Relaxed structures from a DFT study of these cases:
- the reaction HfCl2* + F* + HCl(g) → HfCl3* + HF(g) at a top Hf atom (originally bonded to 6 F) on amorphous HfF4
- the reaction HfCl3* + F* → Hf vacancy + HfFCl3(g) at a top Hf atom (originally bonded to 6 F) on amorphous HfF4
- the reaction Hf* + 4 F* → Hf vacancy + HfF4(g) at a top Hf atom (originally bonded to 6 F) on amorphous HfF4
- the reaction Hf* + 4 F* + 3 HCl(g) → Hf vacancy + HfFCl3(g) + 3 HF(g) at a top Hf atom (originally bonded to 6 F) on amorphous HfF4
- the reaction HfCl2* + F* + SiCl4(g) → HfCl3* + SiFCl3(g) at a top Hf atom (originally bonded to 6 F) on amorphous HfF4
- the reaction Hf* + 4 F* + 3 SiCl4(g) → Hf vacancy + HfFCl3(g) + 3 SiFCl3(g) at a top Hf atom (originally bonded to 6 F) on amorphous HfF4
- a top Hf atom (originally bonded to 6 F) carrying 2 Cl (the surface has 2 F fewer) on amorphous HfF4
- a top Hf atom (originally bonded to 6 F) carrying 3 Cl (the surface has 3 F fewer) on amorphous HfF4

They can include metastable forms and reference structures, such as a clean host or a free molecule. Learned potentials proposed many of the starting structures, and made any amorphous part.

A slab (Cl3F81Hf21), relaxed in r2SCAN+rVV10 with the first 41 atoms held:
105
Lattice="11.8 0 0 0 11.8 0 0 0 30" pbc="T T F"
F 5.717 9.584 6
F 1.492 7.548 6.907
F 9.397 2.659 7.144
F 1.214 11.111 7.293
F 5.964 4.958 7.647
F 2.848 3.16 7.697
F 9.274 11.02 7.718
F 5.382 11.571 7.737
F 3.58 6.214 7.822
F 3.494 8.928 7.803
Hf 5.394 9.531 7.841
F 5.854 7.575 8.051
F 11.416 1.073 8.326
F 5.754 2.096 8.572
F 0.294 3.442 8.555
F 7.288 9.639 8.612
F 8.407 6.707 8.658
Hf 2.073 7.484 8.687
Hf 10.201 2.698 8.822
F 10.072 4.825 8.817
F 11.653 7.276 8.796
F 3.118 0.094 8.944
F 1.584 5.478 9.087
Hf 5.205 5.897 9.073
Hf 1.021 11.507 9.11
F 1.482 9.423 9.271
Hf 2.189 3.504 9.42
Hf 8.826 10.73 9.517
Hf 5.036 0.693 9.615
F 9.318 0.978 9.594
F 9.474 8.8 9.646
Hf 9.971 6.732 9.745
F 4.931 10.3 9.732
F 11.016 10.793 9.744
F 8.427 3.249 9.844
F 3.878 7.447 9.807
F 1.375 1.622 9.867
F 7.02 11.754 9.894
F 3.743 4.77 10.005
F 3.712 2.307 10.123
F 6.196 4.356 10.172
F 6.269 6.844 10.541
F 10.881 2.757 10.867
F 1.625 7.355 10.879
F 10.926 5.312 10.965
F 1.74 11.21 11.124
F 6.016 1.922 11.164
F 1.304 3.837 11.307
F 8.668 6.617 11.32
F 11.034 7.73 11.333
F 4.17 0.238 11.469
Hf 7.338 3.394 11.538
F 7.41 8.889 11.555
F 9.021 11.046 11.588
F 8.405 1.646 12.01
F 11.291 0.408 12.097
F 9.149 4.075 12.179
F 6.87 5.158 12.389
Hf 11.336 3.985 12.463
Hf 6.978 7.265 12.504
F 2.338 9.23 12.504
F 4.935 7.155 12.639
Hf 0.803 7.799 12.668
F 11.624 9.603 12.811
Hf 2.913 11.163 12.784
F 0.541 5.757 12.851
F 4.669 10.111 12.868
F 2.396 1.401 12.964
Hf 9.682 0.492 13.105
F 4.189 4.439 13.265
F 10.518 2.389 13.443
F 6.77 2.922 13.496
F 2.498 6.901 13.55
F 1.111 3.401 13.734
F 4.594 1.415 13.821
F 8.506 6.912 13.853
F 10.916 7.491 13.89
F 6.691 8.782 13.948
F 9.547 10.427 13.978
F 1.272 11.169 14.004
F 6.588 11.498 13.994
F 10.396 4.868 14.123
Hf 3.091 2.879 14.291
Hf 4.173 6.246 14.508
F 6.152 6.242 14.452
F 8.38 1.228 14.606
F 1.064 8.646 14.69
F 10.93 0.311 14.789
F 3.547 10.932 14.787
F 4.241 8.354 14.855
Hf 5.414 10.041 14.913
Hf 11.479 10.127 14.908
Hf 6.374 1.611 15.045
F 2.812 4.717 15.157
F 4.906 3.074 15.422
Hf 9.908 6.406 15.374
F 2.477 1.927 15.772
F 5.482 0.09 16.056
Cl 9.794 8.729 16.313
F 4.31 6.311 16.379
Cl 0.068 5.957 16.542
F 6.174 9.408 16.511
Cl 8.278 5.387 16.648
F 0.402 10.551 16.58
F 7.081 2.24 16.656

A slab (Cl3F81Hf21), relaxed in r2SCAN+rVV10 with the first 41 atoms held:
105
Lattice="11.8 0 0 0 11.8 0 0 0 30" pbc="T T F"
F 5.717 9.584 6
F 1.492 7.548 6.907
F 9.397 2.659 7.144
F 1.214 11.111 7.293
F 5.964 4.958 7.647
F 2.848 3.16 7.697
F 9.274 11.02 7.718
F 5.382 11.571 7.737
F 3.58 6.214 7.822
F 3.494 8.928 7.803
Hf 5.394 9.531 7.841
F 5.854 7.575 8.051
F 11.416 1.073 8.326
F 5.754 2.096 8.572
F 0.294 3.442 8.555
F 7.288 9.639 8.612
F 8.407 6.707 8.658
Hf 2.073 7.484 8.687
Hf 10.201 2.698 8.822
F 10.072 4.825 8.817
F 11.653 7.276 8.796
F 3.118 0.094 8.944
F 1.584 5.478 9.087
Hf 5.205 5.897 9.073
Hf 1.021 11.507 9.11
F 1.482 9.423 9.271
Hf 2.189 3.504 9.42
Hf 8.826 10.73 9.517
Hf 5.036 0.693 9.615
F 9.318 0.978 9.594
F 9.474 8.8 9.646
Hf 9.971 6.732 9.745
F 4.931 10.3 9.732
F 11.016 10.793 9.744
F 8.427 3.249 9.844
F 3.878 7.447 9.807
F 1.375 1.622 9.867
F 7.02 11.754 9.894
F 3.743 4.77 10.005
F 3.712 2.307 10.123
F 6.196 4.356 10.172
F 6.268 6.839 10.546
F 10.902 2.751 10.849
F 1.611 7.339 10.9
F 10.947 5.309 10.957
F 1.743 11.211 11.114
F 6.021 1.939 11.164
F 1.31 3.843 11.309
F 8.677 6.631 11.332
F 11.024 7.722 11.344
F 4.177 0.237 11.471
Hf 7.346 3.406 11.539
F 7.39 8.9 11.55
F 8.979 11.03 11.586
F 8.406 1.655 11.995
F 11.269 0.308 12.071
F 9.188 4.082 12.184
F 6.91 5.176 12.389
Hf 11.349 3.971 12.453
Hf 6.985 7.283 12.518
F 2.302 9.231 12.509
F 4.936 7.171 12.649
Hf 0.778 7.787 12.694
F 11.573 9.571 12.84
Hf 2.904 11.159 12.775
F 0.491 5.724 12.907
F 4.648 10.106 12.873
F 2.415 1.395 12.97
Hf 9.665 0.472 13.081
F 10.59 2.311 13.34
F 4.198 4.456 13.269
F 6.783 2.948 13.492
F 2.48 6.891 13.556
F 1.136 3.385 13.716
F 4.62 1.459 13.809
F 8.502 7.08 13.895
F 10.936 7.396 13.924
F 6.657 8.813 13.951
F 9.509 10.456 13.996
F 1.265 11.178 13.996
F 6.579 11.516 13.999
Hf 3.105 2.89 14.293
F 6.16 6.235 14.443
Hf 4.176 6.262 14.51
F 8.386 1.251 14.583
F 1.049 8.667 14.694
F 10.919 0.339 14.78
Cl 10.189 4.55 14.803
F 3.543 10.977 14.784
F 4.226 8.371 14.865
Hf 5.398 10.069 14.922
Hf 11.471 10.17 14.918
Hf 6.388 1.642 15.045
F 2.808 4.732 15.154
F 4.914 3.097 15.433
Hf 9.817 6.835 15.602
F 2.49 1.937 15.773
F 10.102 8.876 15.79
F 5.485 0.134 16.061
F 4.33 6.313 16.378
F 6.145 9.449 16.528
F 7.121 2.31 16.629
F 0.318 10.524 16.636
Cl 8.003 6.594 16.997
Cl 11.636 6.592 17.031

A slab (Cl3F81Hf21), relaxed in r2SCAN+rVV10 with the first 41 atoms held:
105
Lattice="11.8 0 0 0 11.8 0 0 0 30" pbc="T T F"
F 5.717 9.584 6
F 1.492 7.548 6.907
F 9.397 2.659 7.144
F 1.214 11.111 7.293
F 5.964 4.958 7.647
F 2.848 3.16 7.697
F 9.274 11.02 7.718
F 5.382 11.571 7.737
F 3.58 6.214 7.822
F 3.494 8.928 7.803
Hf 5.394 9.531 7.841
F 5.854 7.575 8.051
F 11.416 1.073 8.326
F 5.754 2.096 8.572
F 0.294 3.442 8.555
F 7.288 9.639 8.612
F 8.407 6.707 8.658
Hf 2.073 7.484 8.687
Hf 10.201 2.698 8.822
F 10.072 4.825 8.817
F 11.653 7.276 8.796
F 3.118 0.094 8.944
F 1.584 5.478 9.087
Hf 5.205 5.897 9.073
Hf 1.021 11.507 9.11
F 1.482 9.423 9.271
Hf 2.189 3.504 9.42
Hf 8.826 10.73 9.517
Hf 5.036 0.693 9.615
F 9.318 0.978 9.594
F 9.474 8.8 9.646
Hf 9.971 6.732 9.745
F 4.931 10.3 9.732
F 11.016 10.793 9.744
F 8.427 3.249 9.844
F 3.878 7.447 9.807
F 1.375 1.622 9.867
F 7.02 11.754 9.894
F 3.743 4.77 10.005
F 3.712 2.307 10.123
F 6.196 4.356 10.172
F 6.263 6.879 10.503
F 10.89 2.629 10.862
F 1.597 7.388 10.901
F 10.929 5.217 10.961
F 5.993 1.941 11.162
F 8.628 6.546 11.245
F 1.697 11.309 11.192
F 1.309 3.766 11.321
F 10.968 7.575 11.42
F 4.193 0.279 11.485
Hf 7.323 3.409 11.539
F 7.466 8.892 11.495
F 9.025 11.094 11.595
F 8.294 1.625 12.069
F 9.14 4.049 12.171
F 6.811 5.197 12.334
Hf 7.009 7.266 12.448
Hf 11.302 3.872 12.455
F 2.342 9.286 12.507
F 4.98 7.234 12.627
Hf 0.789 7.696 12.727
F 11.591 9.46 12.672
F 4.797 10.152 12.76
Hf 2.987 11.16 12.779
F 11.1 11.75 12.83
F 0.59 5.672 12.853
F 2.627 1.425 13.103
F 4.118 4.606 13.229
Hf 9.226 0.394 13.376
F 10.415 2.222 13.354
F 6.82 3.115 13.501
F 2.552 7.002 13.539
F 7.261 11.279 13.649
F 8.551 6.726 13.695
F 1.081 3.302 13.757
F 6.88 8.738 13.929
F 9.505 10.167 14.033
F 4.77 1.888 14.119
F 10.483 4.72 14.1
F 10.943 7.347 14.121
F 1.424 11.29 14.162
Hf 3.086 3.116 14.325
F 6.188 6.289 14.463
Hf 4.225 6.414 14.547
F 1.043 8.752 14.577
Hf 11.474 10.34 14.565
Hf 5.748 10.231 14.699
F 3.863 11.158 14.678
F 8.221 1.507 14.846
F 4.454 8.533 14.771
F 10.475 0.284 15.11
F 2.692 4.96 15.103
Hf 6.404 2.359 15.411
Hf 9.718 6.211 15.373
F 4.927 3.796 15.487
F 6.01 0.358 15.589
F 2.691 2.238 15.928
Cl 8.115 4.407 15.997
F 4.237 6.546 16.414
F 6.199 9.711 16.433
F 11.337 9.895 16.381
Cl 8.75 7.948 16.553
Cl 11.485 5.737 16.8
F 6.423 2.344 17.28

A slab (Cl3F81Hf21), relaxed in r2SCAN+rVV10 with the first 41 atoms held:
105
Lattice="11.8 0 0 0 11.8 0 0 0 30" pbc="T T F"
F 5.717 9.584 6
F 1.492 7.548 6.907
F 9.397 2.659 7.144
F 1.214 11.111 7.293
F 5.964 4.958 7.647
F 2.848 3.16 7.697
F 9.274 11.02 7.718
F 5.382 11.571 7.737
F 3.58 6.214 7.822
F 3.494 8.928 7.803
Hf 5.394 9.531 7.841
F 5.854 7.575 8.051
F 11.416 1.073 8.326
F 5.754 2.096 8.572
F 0.294 3.442 8.555
F 7.288 9.639 8.612
F 8.407 6.707 8.658
Hf 2.073 7.484 8.687
Hf 10.201 2.698 8.822
F 10.072 4.825 8.817
F 11.653 7.276 8.796
F 3.118 0.094 8.944
F 1.584 5.478 9.087
Hf 5.205 5.897 9.073
Hf 1.021 11.507 9.11
F 1.482 9.423 9.271
Hf 2.189 3.504 9.42
Hf 8.826 10.73 9.517
Hf 5.036 0.693 9.615
F 9.318 0.978 9.594
F 9.474 8.8 9.646
Hf 9.971 6.732 9.745
F 4.931 10.3 9.732
F 11.016 10.793 9.744
F 8.427 3.249 9.844
F 3.878 7.447 9.807
F 1.375 1.622 9.867
F 7.02 11.754 9.894
F 3.743 4.77 10.005
F 3.712 2.307 10.123
F 6.196 4.356 10.172
F 6.29 6.866 10.499
F 10.867 2.682 10.869
F 1.621 7.337 10.851
F 10.899 5.276 10.999
F 5.977 1.924 11.145
F 1.619 11.32 11.217
F 1.276 3.753 11.312
F 8.665 6.59 11.29
F 11.036 7.704 11.299
F 4.124 0.278 11.477
Hf 7.31 3.398 11.53
F 7.475 8.906 11.497
F 9.249 11.07 11.646
F 8.295 1.581 11.958
F 9.119 4.048 12.179
F 6.833 5.183 12.358
F 2.287 9.249 12.438
Hf 11.268 3.926 12.492
Hf 7.005 7.269 12.454
F 4.985 7.243 12.601
Hf 0.798 7.711 12.655
F 4.734 10.126 12.742
F 0.667 5.655 12.799
F 11.545 9.516 12.807
Hf 2.929 11.133 12.803
F 2.54 1.36 13.203
F 4.086 4.602 13.223
F 10.348 2.203 13.314
Hf 9.137 0.408 13.351
F 6.823 2.967 13.443
F 2.576 7.013 13.468
F 7.223 11.285 13.459
F 11.086 0.024 13.725
F 1.024 3.295 13.768
F 8.518 6.808 13.769
F 10.929 7.242 13.788
F 6.886 8.763 13.91
F 10.441 4.817 14.118
F 4.72 1.947 14.156
F 1.463 10.963 14.207
Hf 3.045 3.13 14.339
F 6.166 6.296 14.445
Hf 4.206 6.423 14.534
F 9.389 10.473 14.518
F 1.018 8.539 14.671
Hf 5.744 10.263 14.656
F 3.89 11.206 14.665
F 4.453 8.553 14.751
Hf 11.447 10.051 14.846
F 8.288 1.368 14.883
F 2.658 4.987 15.084
Hf 9.804 6.479 15.398
F 6.083 0.372 15.469
Hf 6.4 2.439 15.463
F 4.937 3.873 15.483
F 10.454 8.502 15.74
Cl 8.152 4.128 15.871
F 2.668 2.336 15.985
F 4.17 6.591 16.396
F 6.227 9.744 16.381
F 11.696 11.011 16.434
Cl 11.505 5.711 16.775
Cl 8.172 7.207 16.881
F 6.2 2.232 17.308
